Relaxed structures from a DFT study of Bi on Sb's site at the coherent twin boundary on (111) in GaSb (F-43m)

They can include metastable forms and reference structures, such as a clean host or a free molecule. Learned potentials proposed many of the starting structures, and made any amorphous part.

A guest at one site (BiGa120Sb119), relaxed in r2SCAN:
240
Lattice="13.009 -7.5107 0 0 15.0215 0 0 0 35.4334" pbc="T T T"
Sb 6.506 -3.755 2.641
Sb 10.833 -3.741 2.64
Bi 0 0.001 2.639
Sb 4.352 0.001 2.641
Sb 8.673 0.001 2.639
Sb 10.833 3.742 2.64
Sb 2.176 3.769 2.641
Sb 6.503 3.755 2.641
Sb 0 7.513 2.641
Sb 4.336 7.511 2.639
Sb 8.657 7.511 2.64
Sb 2.176 11.253 2.64
Ga 8.673 -5.006 3.527
Ga 2.217 -1.279 3.545
Ga 6.514 -1.253 3.526
Ga 10.839 -1.242 3.526
Ga 4.337 2.505 3.527
Ga 8.667 2.498 3.526
Ga 0 2.561 3.546
Ga 10.793 6.232 3.545
Ga 2.172 6.269 3.526
Ga 6.496 6.258 3.526
Ga 0.001 10.015 3.527
Ga 4.344 10.009 3.526
Sb 8.671 -5.005 6.18
Sb 2.177 -1.255 6.193
Sb 6.505 -1.252 6.18
Sb 10.841 -1.249 6.18
Sb 0 2.515 6.193
Sb 4.338 2.506 6.181
Sb 8.671 2.505 6.18
Sb 2.168 6.262 6.18
Sb 6.504 6.259 6.18
Sb 10.833 6.255 6.193
Sb 0 10.014 6.18
Sb 4.338 10.016 6.18
Ga 10.84 -6.256 7.068
Ga 4.343 -2.506 7.08
Ga 8.674 -2.5 7.069
Ga 2.171 1.254 7.068
Ga 6.506 1.252 7.069
Ga 10.84 1.254 7.069
Ga 0.001 5.017 7.08
Ga 4.336 5.01 7.07
Ga 8.667 5.005 7.08
Ga 2.171 8.765 7.069
Ga 6.505 8.763 7.069
Ga 0.001 12.518 7.069
Sb 10.841 -6.258 9.741
Sb 4.34 -2.505 9.749
Sb 8.674 -2.502 9.742
Sb 2.168 1.253 9.741
Sb 6.504 1.252 9.742
Sb 10.84 1.254 9.742
Sb 0 5.013 9.749
Sb 4.335 5.008 9.742
Sb 8.669 5.006 9.749
Sb 2.169 8.765 9.742
Sb 6.505 8.763 9.741
Sb 0 12.519 9.741
Ga 8.672 -5.007 10.629
Ga 2.168 -1.251 10.629
Ga 6.506 -1.251 10.632
Ga 10.839 -1.249 10.632
Ga -0.001 2.505 10.629
Ga 4.335 2.504 10.63
Ga 8.671 2.502 10.632
Ga 2.169 6.262 10.633
Ga 6.501 6.26 10.632
Ga 10.839 6.26 10.629
Ga -0.001 10.015 10.629
Ga 4.337 10.013 10.632
Sb 8.673 -5.006 13.281
Sb 2.169 -1.251 13.281
Sb 6.506 -1.25 13.283
Sb 10.841 -1.25 13.283
Sb 0.001 2.505 13.281
Sb 4.337 2.505 13.281
Sb 8.673 2.504 13.283
Sb 2.17 6.261 13.283
Sb 6.504 6.261 13.283
Sb 10.842 6.26 13.281
Sb 0.001 10.015 13.281
Sb 4.337 10.014 13.283
Ga 6.505 -3.755 14.164
Ga 10.841 -3.755 14.164
Ga 0 0.001 14.164
Ga 4.336 0.001 14.164
Ga 8.673 0.001 14.168
Ga 2.168 3.756 14.164
Ga 6.504 3.756 14.165
Ga 10.841 3.756 14.164
Ga 0 7.512 14.165
Ga 4.336 7.512 14.168
Ga 8.673 7.512 14.164
Ga 2.168 11.267 14.164
Sb 6.505 -3.755 16.819
Sb 10.842 -3.755 16.819
Sb 0.001 0 16.819
Sb 4.337 0.001 16.819
Sb 8.673 0.001 16.821
Sb 2.169 3.756 16.819
Sb 6.505 3.756 16.819
Sb 10.842 3.756 16.819
Sb 0.001 7.511 16.819
Sb 4.337 7.511 16.821
Sb 8.673 7.511 16.819
Sb 2.169 11.267 16.818
Ga 10.841 -6.259 17.703
Ga 4.336 -2.503 17.703
Ga 8.673 -2.504 17.703
Ga 2.168 1.252 17.703
Ga 6.504 1.252 17.703
Ga 10.841 1.252 17.703
Ga 0 5.007 17.703
Ga 4.336 5.007 17.703
Ga 8.673 5.007 17.703
Ga 2.168 8.763 17.703
Ga 6.505 8.763 17.703
Ga 0 12.518 17.703
Sb 10.841 -6.259 20.357
Sb 4.337 -2.504 20.357
Sb 8.673 -2.504 20.357
Sb 2.169 1.252 20.357
Sb 6.505 1.252 20.357
Sb 10.842 1.252 20.357
Sb 0.001 5.007 20.357
Sb 4.337 5.007 20.357
Sb 8.673 5.007 20.357
Sb 2.168 8.763 20.357
Sb 6.505 8.763 20.357
Sb 0.001 12.518 20.357
Ga 8.673 -5.008 21.241
Ga 2.168 -1.252 21.24
Ga 6.505 -1.252 21.24
Ga 10.841 -1.252 21.24
Ga 0 2.503 21.241
Ga 4.336 2.503 21.241
Ga 8.673 2.503 21.24
Ga 2.168 6.259 21.24
Ga 6.505 6.259 21.24
Ga 10.841 6.259 21.24
Ga 0 10.014 21.241
Ga 4.336 10.014 21.24
Sb 8.673 -5.008 23.894
Sb 2.169 -1.252 23.893
Sb 6.505 -1.252 23.893
Sb 10.841 -1.253 23.893
Sb 0.001 2.503 23.893
Sb 4.337 2.503 23.894
Sb 8.674 2.503 23.893
Sb 2.169 6.258 23.893
Sb 6.505 6.259 23.893
Sb 10.842 6.258 23.893
Sb 0.001 10.014 23.894
Sb 4.337 10.013 23.893
Ga 6.503 -3.756 24.78
Ga 10.841 -3.756 24.781
Ga 0 -0.001 24.782
Ga 4.336 -0.001 24.781
Ga 8.673 -0.001 24.782
Ga 2.168 3.755 24.782
Ga 6.505 3.755 24.78
Ga 10.841 3.754 24.781
Ga 0 7.509 24.78
Ga 4.336 7.51 24.782
Ga 8.673 7.51 24.781
Ga 2.168 11.265 24.781
Sb 6.503 -3.755 27.451
Sb 10.842 -3.756 27.453
Sb 0.001 -0.001 27.454
Sb 4.338 0 27.453
Sb 8.674 -0.001 27.454
Sb 2.17 3.755 27.453
Sb 6.508 3.756 27.451
Sb 10.842 3.754 27.453
Sb 0.001 7.507 27.451
Sb 4.337 7.51 27.454
Sb 8.673 7.51 27.453
Sb 2.169 11.265 27.453
Ga 8.671 -5.006 28.336
Ga 2.17 -1.252 28.341
Ga 6.506 -1.252 28.342
Ga 10.842 -1.253 28.342
Ga 0.002 2.503 28.341
Ga 4.341 2.505 28.337
Ga 8.675 2.503 28.342
Ga 2.17 6.258 28.342
Ga 6.506 6.259 28.342
Ga 10.842 6.258 28.341
Ga 0.002 10.011 28.336
Ga 4.337 10.014 28.342
Sb 8.668 -5.005 30.986
Sb 2.168 -1.253 30.992
Sb 6.504 -1.252 30.994
Sb 10.841 -1.254 30.994
Sb 0 2.502 30.993
Sb 4.342 2.505 30.987
Sb 8.674 2.503 30.994
Sb 2.169 6.257 30.994
Sb 6.505 6.259 30.994
Sb 10.841 6.258 30.992
Sb 0 10.007 30.986
Sb 4.335 10.013 30.994
Ga 10.835 -6.256 31.867
Ga 4.337 -2.504 31.877
Ga 8.672 -2.504 31.877
Ga 10.842 1.25 31.877
Ga 2.175 1.255 31.867
Ga 6.506 1.252 31.877
Ga 0.001 5.006 31.877
Ga 4.338 5.007 31.877
Ga 8.674 5.007 31.877
Ga 2.168 8.761 31.877
Ga 6.504 8.763 31.877
Ga 0 12.509 31.867
Sb 10.832 -6.254 34.519
Sb 4.338 -2.504 34.532
Sb 8.672 -2.504 34.532
Sb 2.177 1.257 34.52
Sb 6.504 1.252 34.532
Sb 10.841 1.251 34.532
Sb 0 5.008 34.532
Sb 4.337 5.007 34.533
Sb 8.672 5.006 34.532
Sb 2.168 8.762 34.532
Sb 6.504 8.762 34.532
Sb 0 12.507 34.519
Ga 6.506 -3.756 35.419
Ga 10.842 -3.754 35.417
Ga 0 0 35.356
Ga 4.338 -0.002 35.418
Ga 8.673 0 35.417
Ga 2.168 3.757 35.418
Ga 6.504 3.755 35.419
Ga 10.839 3.755 35.417
Ga 0.001 7.512 35.419
Ga 4.337 7.511 35.417
Ga 8.672 7.509 35.417
Ga 2.171 11.266 35.417

A guest at one site (BiGa120Sb119), relaxed in r2SCAN:
240
Lattice="13.009 -7.5107 0 0 15.0215 0 0 0 35.4334" pbc="T T T"
Sb 6.505 -3.755 2.639
Sb 10.842 -3.755 2.64
Sb 0.001 0 2.639
Sb 4.337 0 2.64
Sb 8.673 0 2.637
Sb 2.169 3.756 2.64
Sb 6.506 3.756 2.639
Sb 10.842 3.756 2.64
Sb 0.001 7.511 2.639
Sb 4.337 7.511 2.637
Sb 8.674 7.511 2.64
Sb 2.169 11.266 2.64
Ga 8.674 -5.006 3.523
Ga 2.169 -1.251 3.523
Ga 6.506 -1.251 3.522
Ga 10.841 -1.251 3.522
Ga 0.001 2.504 3.523
Ga 4.338 2.504 3.523
Ga 8.674 2.504 3.522
Ga 2.17 6.26 3.522
Ga 6.505 6.26 3.522
Ga 10.842 6.26 3.523
Ga 0.001 10.015 3.523
Ga 4.338 10.014 3.522
Sb 8.673 -5.007 6.176
Sb 2.169 -1.252 6.176
Sb 6.506 -1.251 6.174
Sb 10.84 -1.251 6.174
Sb 0 2.504 6.176
Sb 4.337 2.504 6.176
Sb 8.673 2.502 6.174
Sb 2.17 6.26 6.174
Sb 6.504 6.26 6.174
Sb 10.841 6.259 6.176
Sb 0.001 10.014 6.176
Sb 4.337 10.013 6.174
Ga 10.841 -6.258 7.064
Ga 4.34 -2.504 7.059
Ga 8.674 -2.503 7.065
Ga 2.17 1.253 7.064
Ga 6.505 1.252 7.065
Ga 10.842 1.253 7.065
Ga 0.001 5.01 7.059
Ga 4.337 5.008 7.065
Ga 8.672 5.006 7.06
Ga 2.169 8.763 7.065
Ga 6.506 8.763 7.065
Ga 0.001 12.518 7.064
Sb 10.84 -6.26 9.736
Sb 4.341 -2.507 9.73
Sb 8.673 -2.504 9.737
Sb 2.167 1.251 9.736
Sb 6.503 1.25 9.737
Sb 10.84 1.252 9.737
Sb -0.001 5.013 9.73
Sb 4.335 5.007 9.737
Sb 8.667 5.004 9.73
Sb 2.168 8.763 9.737
Sb 6.504 8.761 9.737
Sb 0 12.518 9.736
Ga 6.504 -1.254 10.625
Ga 10.84 -1.252 10.625
Ga -0.001 2.511 10.615
Ga 4.334 2.502 10.624
Ga 8.67 2.502 10.625
Ga 13.008 2.503 10.624
Ga 2.166 6.259 10.625
Ga 6.502 6.257 10.625
Ga 10.833 6.254 10.615
Ga 4.336 10.013 10.625
Ga 8.672 10.013 10.624
Ga 2.174 13.765 10.615
Sb 8.671 -5.007 13.277
Sb 2.177 -1.257 13.264
Sb 6.504 -1.252 13.277
Sb 10.841 -1.252 13.277
Sb 0 2.514 13.264
Sb 4.337 2.504 13.277
Sb 8.672 2.504 13.277
Sb 2.168 6.259 13.277
Sb 6.504 6.258 13.277
Sb 10.831 6.253 13.264
Sb 0 10.013 13.277
Sb 4.336 10.014 13.277
Ga -0.001 -0.001 14.1
Ga 6.503 -3.756 14.163
Ga 10.838 -3.756 14.161
Ga 4.336 0.001 14.161
Ga 8.672 0 14.161
Ga 2.169 3.755 14.161
Ga 6.504 3.755 14.163
Ga 10.841 3.753 14.162
Ga -0.001 7.509 14.163
Ga 4.335 7.51 14.161
Ga 8.671 7.512 14.162
Ga 2.166 11.264 14.161
Sb 6.503 -3.755 16.818
Sb 10.832 -3.742 16.818
Bi -0.001 -0.001 16.817
Sb 4.351 0 16.818
Sb 8.672 -0.001 16.816
Sb 10.832 3.741 16.818
Sb 2.175 3.768 16.818
Sb 6.505 3.755 16.818
Sb -0.001 7.509 16.818
Sb 4.336 7.51 16.816
Sb 8.657 7.51 16.818
Sb 2.175 11.252 16.817
Ga 10.791 -6.231 17.724
Ga 4.335 -2.504 17.705
Ga 8.665 -2.498 17.704
Ga 13.008 -2.505 17.705
Ga 10.837 1.242 17.704
Ga 2.216 1.279 17.723
Ga 6.513 1.253 17.703
Ga 13.008 4.95 17.724
Ga 4.341 5.013 17.703
Ga 8.671 5.006 17.704
Ga 2.169 8.753 17.704
Ga 6.494 8.764 17.703
Sb 10.832 -6.255 20.373
Sb 4.337 -2.505 20.359
Sb 8.671 -2.504 20.36
Sb 2.175 1.256 20.373
Sb 6.505 1.253 20.359
Sb 10.84 1.25 20.359
Sb -0.001 5.008 20.359
Sb 4.337 5.007 20.359
Sb 8.671 5.006 20.359
Sb 2.167 8.761 20.359
Sb 6.503 8.763 20.359
Sb -0.001 12.508 20.373
Ga 13.007 -5.006 21.243
Ga 2.169 -1.253 21.243
Ga 6.504 -1.251 21.244
Ga 10.839 -1.253 21.244
Ga 8.672 2.502 21.244
Ga 2.168 6.258 21.244
Ga 6.503 6.26 21.244
Ga 10.838 6.257 21.243
Ga 4.334 10.013 21.244
Ga 8.665 -5.004 21.254
Ga 4.341 2.507 21.254
Ga 13.008 2.495 21.254
Sb 8.668 -5.005 23.905
Sb 2.168 -1.252 23.897
Sb 6.504 -1.251 23.897
Sb 10.84 -1.252 23.897
Sb 0 2.504 23.897
Sb 4.34 2.506 23.904
Sb 8.673 2.504 23.897
Sb 2.168 6.258 23.897
Sb 6.505 6.259 23.897
Sb 10.84 6.259 23.897
Sb 0 10.01 23.905
Sb 4.335 10.015 23.897
Ga 6.5 -3.754 24.79
Ga 10.84 -3.756 24.787
Ga -0.001 0 24.785
Ga 4.336 0 24.786
Ga 8.672 0 24.786
Ga 2.168 3.755 24.786
Ga 6.507 3.757 24.789
Ga 10.84 3.755 24.787
Ga -0.001 7.506 24.79
Ga 4.336 7.51 24.786
Ga 8.672 7.511 24.787
Ga 2.167 11.266 24.786
Sb 6.504 -3.754 27.461
Sb 10.842 -3.755 27.458
Sb 0.001 0.001 27.457
Sb 4.337 0.001 27.458
Sb 8.674 0.001 27.458
Sb 2.169 3.756 27.458
Sb 6.507 3.757 27.46
Sb 10.842 3.756 27.458
Sb 0.001 7.51 27.461
Sb 4.337 7.511 27.458
Sb 8.674 7.511 27.458
Sb 2.169 11.267 27.458
Ga 8.674 -5.006 28.345
Ga 2.17 -1.251 28.346
Ga 10.842 -1.251 28.347
Ga 6.506 -1.25 28.347
Ga 0.002 2.504 28.346
Ga 4.338 2.505 28.345
Ga 8.675 2.504 28.347
Ga 2.171 6.259 28.347
Ga 6.506 6.261 28.347
Ga 10.843 6.26 28.346
Ga 0.002 10.015 28.345
Ga 4.337 10.015 28.347
Sb 8.673 -5.007 30.997
Sb 2.169 -1.251 30.997
Sb 6.505 -1.251 30.998
Sb 10.841 -1.251 30.998
Sb 0.001 2.504 30.997
Sb 4.337 2.504 30.997
Sb 8.674 2.504 30.998
Sb 2.169 6.259 30.998
Sb 6.505 6.26 30.998
Sb 10.842 6.26 30.997
Sb 0.001 10.015 30.997
Sb 4.337 10.014 30.998
Ga 10.842 -6.258 31.88
Ga 4.337 -2.503 31.88
Ga 8.674 -2.503 31.881
Ga 2.169 1.253 31.88
Ga 6.506 1.253 31.88
Ga 10.842 1.253 31.881
Ga 0.001 5.008 31.88
Ga 4.338 5.007 31.88
Ga 8.674 5.008 31.88
Ga 2.169 8.763 31.88
Ga 6.506 8.764 31.88
Ga 0.001 12.519 31.88
Sb 10.842 -6.258 34.534
Sb 4.337 -2.503 34.535
Sb 8.673 -2.503 34.535
Sb 2.169 1.252 34.534
Sb 6.505 1.252 34.535
Sb 10.842 1.252 34.535
Sb 0.001 5.007 34.535
Sb 4.337 5.007 34.534
Sb 8.674 5.008 34.535
Sb 2.169 8.763 34.535
Sb 6.506 8.763 34.535
Sb 0.001 12.518 34.534
Ga 6.506 -3.755 35.419
Ga 10.842 -3.755 35.419
Ga 0.001 0.001 35.418
Ga 4.338 0.001 35.419
Ga 8.674 0.001 35.417
Ga 2.17 3.756 35.419
Ga 6.506 3.756 35.419
Ga 10.842 3.756 35.419
Ga 0.001 7.511 35.419
Ga 4.338 7.511 35.417
Ga 8.674 7.512 35.419
Ga 2.169 11.267 35.419
